Relaxed surfaces of LuHfPt2Sn2 (I-42d)

Miller indices refer to the conventional cell with roughly a = 6.4 Å, c = 12.9 Å. A slab's termination, or an adsorbate's site, needn't be the most stable one. Unless it was free, the lattice is the bulk crystal's, which may come from another functional.

A (112) slab (6 Hf, 6 Lu, 12 Pt and 12 Sn atoms), relaxed in r2SCAN with the first 12 atoms held:
36
Lattice="7.8869 0 0 0 9.0928 0 0 0 24.5455" pbc="T T F"
Sn 7.874 4.546 11.335
Sn 3.93 6.82 11.335
Sn 0.038 0 11.371
Sn 3.981 2.273 11.371
Pt 1.366 2.338 12.228
Pt 5.31 9.028 12.228
Pt 5.235 4.612 12.335
Pt 1.291 6.754 12.335
Lu 2.645 0 13.21
Lu 6.589 2.273 13.21
Hf 2.645 4.546 13.21
Hf 6.589 6.82 13.21
Sn 2.605 0.012 7.82
Sn 6.548 2.261 7.82
Sn 2.667 4.53 7.803
Sn 6.611 6.836 7.803
Pt 7.855 0.05 8.621
Pt 3.912 2.223 8.621
Pt 0.047 4.488 8.556
Pt 3.99 6.878 8.556
Hf 1.319 2.28 9.496
Lu 5.27 4.557 9.503
Lu 1.327 6.809 9.503
Hf 5.263 9.086 9.496
Sn 1.308 2.298 15.043
Sn 5.251 9.068 15.043
Sn 5.314 4.569 15.09
Sn 1.37 6.797 15.09
Pt 2.688 4.504 15.935
Pt 6.632 6.862 15.935
Pt 2.623 0.048 16.04
Pt 6.567 2.225 16.04
Hf 0.031 0.005 16.649
Hf 3.974 2.268 16.649
Lu 0.03 4.541 16.908
Lu 3.973 6.825 16.908

A (001) slab (4 Hf, 4 Lu, 8 Pt and 8 Sn atoms), relaxed in r2SCAN:
24
Lattice="6.4296 0 0 0 6.4296 0 0 0 28.1292" pbc="T T F"
Pt 1.687 4.704 7.941
Sn 3.303 0.098 9.111
Sn 6.314 3.107 9.147
Lu 0.036 6.384 9.28
Hf 3.191 3.237 9.38
Pt 1.683 1.601 10.846
Pt 4.714 4.842 10.846
Sn 6.421 0.002 12.437
Lu 6.422 3.217 12.43
Hf 3.208 0.002 12.454
Sn 3.211 3.211 12.519
Pt 4.815 1.522 14.063
Pt 1.6 4.908 14.066
Sn 6.426 3.219 15.61
Lu 3.208 3.212 15.699
Sn 3.207 6.428 15.693
Hf 6.422 6.428 15.676
Pt 1.499 1.588 17.283
Pt 4.897 4.829 17.283
Hf 6.406 3.193 18.749
Lu 3.251 0.045 18.85
Sn 3.1 3.322 18.983
Sn 0.088 6.332 19.019
Pt 4.901 1.726 20.188

A (110) slab (6 Hf, 6 Lu, 12 Pt and 12 Sn atoms), relaxed in r2SCAN:
36
Lattice="7.8869 0 0 -2.6453 7.43 0 0 0 26.7363" pbc="T T F"
Sn -0.132 5.587 7.486
Sn 5.3 1.866 7.62
Lu 2.573 3.755 7.728
Pt 2.67 6.556 7.781
Hf 0.014 0.005 7.858
Pt -0.047 2.765 7.883
Pt -1.385 6.453 9.925
Lu 1.289 7.397 9.939
Sn 1.372 1.835 9.992
Pt 3.975 2.839 9.968
Hf -1.304 3.724 9.975
Sn 3.918 5.562 10.02
Sn 5.28 1.828 12.223
Pt 0.047 2.83 12.164
Hf 2.63 3.703 12.234
Sn -0.023 5.582 12.247
Pt 2.584 6.441 12.304
Lu -2.64 7.428 12.261
Pt 3.907 2.726 14.432
Sn 1.3 1.867 14.489
Lu -1.317 3.713 14.476
Sn 3.958 5.543 14.514
Hf 1.308 7.418 14.503
Pt -1.275 6.545 14.572
Sn 5.24 1.847 16.716
Sn 0.049 5.55 16.744
Hf 0.018 0.009 16.762
Pt -0.062 2.738 16.811
Lu 2.612 3.682 16.798
Pt 2.652 6.554 16.769
Hf -1.308 3.72 18.879
Pt -1.37 6.48 18.853
Lu 3.896 0.04 19.009
Pt 3.992 2.841 18.955
Sn 3.977 5.581 19.117
Sn 1.191 1.872 19.251

A (100) slab (8 Hf, 8 Lu, 16 Pt and 16 Sn atoms), relaxed in r2SCAN:
48
Lattice="6.4296 0 0 0 12.8892 0 0 0 28.0992" pbc="T T F"
Pt 4.655 11.342 7.92
Pt 1.721 1.7 7.974
Sn 0.021 12.876 9.145
Sn 3.405 3.383 9.158
Sn 6.357 6.366 9.186
Lu 3.148 6.477 9.208
Sn 3.113 9.568 9.17
Lu 6.396 9.597 9.226
Hf 3.208 0.022 9.371
Hf 0.093 3.212 9.38
Pt 4.868 1.622 10.771
Pt 1.66 11.252 10.819
Pt 1.561 4.846 10.859
Pt 4.797 8.031 10.891
Sn 3.227 6.409 12.447
Hf 6.427 6.443 12.44
Hf 3.205 9.659 12.415
Sn 6.411 9.678 12.423
Lu 0.001 12.878 12.442
Sn 3.205 0.019 12.464
Sn 0.02 3.201 12.489
Lu 3.229 3.214 12.458
Pt 1.604 8.053 13.937
Pt 4.726 11.269 14.039
Pt 4.918 4.825 14.06
Pt 1.611 1.609 14.162
Sn 0.009 6.464 15.636
Sn 3.195 9.646 15.61
Lu 6.416 9.659 15.642
Hf 3.217 -0.001 15.659
Hf 0.01 3.214 15.684
Sn 3.233 3.233 15.676
Lu 3.214 6.434 15.657
Sn 6.417 12.853 15.652
Pt 4.847 1.587 17.208
Pt 1.654 11.29 17.24
Pt 1.555 4.808 17.281
Pt 4.777 8.067 17.328
Hf 0.007 6.467 18.728
Hf 3.121 9.657 18.719
Lu 0.067 0.032 18.891
Sn 0.101 3.124 18.93
Lu 3.249 3.152 18.874
Sn 6.24 9.828 18.941
Sn 3.287 12.811 18.913
Sn 3.194 6.432 18.954
Pt 1.494 8.145 20.125
Pt 4.989 4.898 20.179

A (102) slab (10 Hf, 10 Lu, 20 Pt and 20 Sn atoms), relaxed in r2SCAN:
60
Lattice="6.4296 0 0 0 18.2069 0 0 0 24.4738" pbc="T T F"
Sn 3.085 9.051 7.448
Sn 3.086 4.645 7.462
Sn 3.313 0.047 7.642
Sn 3.327 13.568 7.648
Lu 0.018 0.041 7.7
Lu 0.015 13.583 7.69
Pt 4.839 2.397 7.794
Pt 4.886 6.822 7.837
Pt 4.724 15.923 7.826
Hf 6.409 4.606 7.864
Hf 6.404 9.056 7.857
Pt 4.79 11.245 7.869
Lu 3.222 2.327 9.938
Pt 1.587 9.163 9.935
Pt 1.679 13.644 9.903
Sn 0.037 15.899 9.935
Hf 3.221 15.94 9.943
Sn 0.032 2.258 9.985
Pt 1.486 4.573 10.014
Lu 3.231 6.828 9.974
Sn 0.021 11.4 10.007
Hf 3.224 11.352 9.972
Pt 1.593 18.154 9.965
Sn 0.021 6.866 10.063
Pt 4.83 16.005 12.137
Hf 0 0.002 12.193
Sn 3.221 0.039 12.218
Pt 4.92 2.286 12.237
Pt 4.741 11.39 12.237
Lu 0.009 13.657 12.203
Sn 3.226 13.692 12.224
Sn 3.221 4.534 12.255
Hf 0 4.571 12.28
Pt 4.83 6.775 12.337
Lu 0.009 9.123 12.271
Sn 3.226 9.088 12.25
Sn 0.021 15.914 14.41
Pt 1.486 0 14.46
Lu 3.222 2.246 14.536
Sn 0.032 2.315 14.489
Pt 1.593 4.626 14.508
Hf 3.221 6.84 14.531
Sn 0.037 6.881 14.539
Sn 0.021 11.379 14.467
Hf 3.224 11.428 14.502
Pt 1.587 13.616 14.539
Lu 3.231 15.952 14.5
Pt 1.679 9.136 14.571
Pt 4.724 6.857 16.648
Pt 4.79 11.535 16.605
Hf 6.404 13.724 16.617
Pt 4.886 15.958 16.637
Hf 6.409 18.174 16.609
Pt 4.839 2.176 16.68
Lu 0.018 4.532 16.774
Sn 3.313 4.526 16.832
Lu 0.015 9.197 16.784
Sn 3.327 9.211 16.826
Sn 3.085 13.729 17.026
Sn 3.086 18.135 17.012

A (111) slab (10 Hf, 10 Lu, 20 Pt and 20 Sn atoms), relaxed in r2SCAN with the first 20 atoms held:
60
Lattice="9.0928 0 0 -4.5464 13.6675 0 0 0 25.9691" pbc="T T F"
Pt 0.065 6.862 11.321
Pt 4.481 6.819 11.443
Sn 4.546 1.497 11.908
Sn 0 1.556 11.928
Lu -2.273 8.36 11.918
Hf 2.273 8.36 11.918
Pt 6.754 3.068 12.392
Pt 2.338 3.024 12.515
Lu 0 4.565 12.99
Hf 4.546 4.565 12.99
Sn -2.273 11.37 12.979
Sn 2.273 11.428 13
Pt 4.612 12.94 13.464
Pt -0.065 12.897 13.587
Hf 2.273 0.77 14.062
Lu 6.82 0.77 14.062
Sn 0 7.575 14.051
Sn 4.546 7.633 14.072
Pt 2.208 9.145 14.536
Pt -2.208 9.102 14.659
Sn -0.017 3.116 7.763
Sn 4.564 3.201 7.783
Pt 2.216 4.585 8.29
Pt 6.868 4.528 8.354
Lu 4.543 6.174 8.747
Hf 0.004 6.054 8.856
Sn -2.283 13.042 8.895
Sn 2.272 12.978 8.919
Pt 4.601 0.826 9.243
Pt -0.055 0.774 9.307
Sn 0.017 9.131 9.673
Lu 2.273 2.331 9.775
Hf 6.813 2.315 9.777
Sn 4.535 9.18 9.831
Pt -2.345 10.681 10.26
Pt 2.319 10.602 10.361
Lu -0.012 12.11 10.832
Hf 4.545 12.159 10.837
Sn 2.294 5.314 10.907
Sn 6.797 5.374 10.905
Sn 6.798 3.797 15.127
Hf -0.003 10.645 15.09
Lu 4.548 10.626 15.122
Sn 2.297 3.87 15.155
Pt 4.613 5.366 15.595
Pt -0.069 5.324 15.701
Sn 0.023 0.003 16.144
Hf -2.268 6.888 16.104
Sn 4.516 0.084 16.182
Lu 2.273 6.879 16.244
Pt 2.215 1.551 16.675
Pt 6.871 1.508 16.798
Hf -0.02 2.994 17.028
Lu 4.561 3.064 17.259
Sn -2.233 9.7 17.439
Sn 2.233 9.794 17.386
Pt -0.01 11.411 17.592
Pt 4.525 11.393 17.699
Hf 2.256 12.792 17.964
Lu -2.276 12.87 18.238
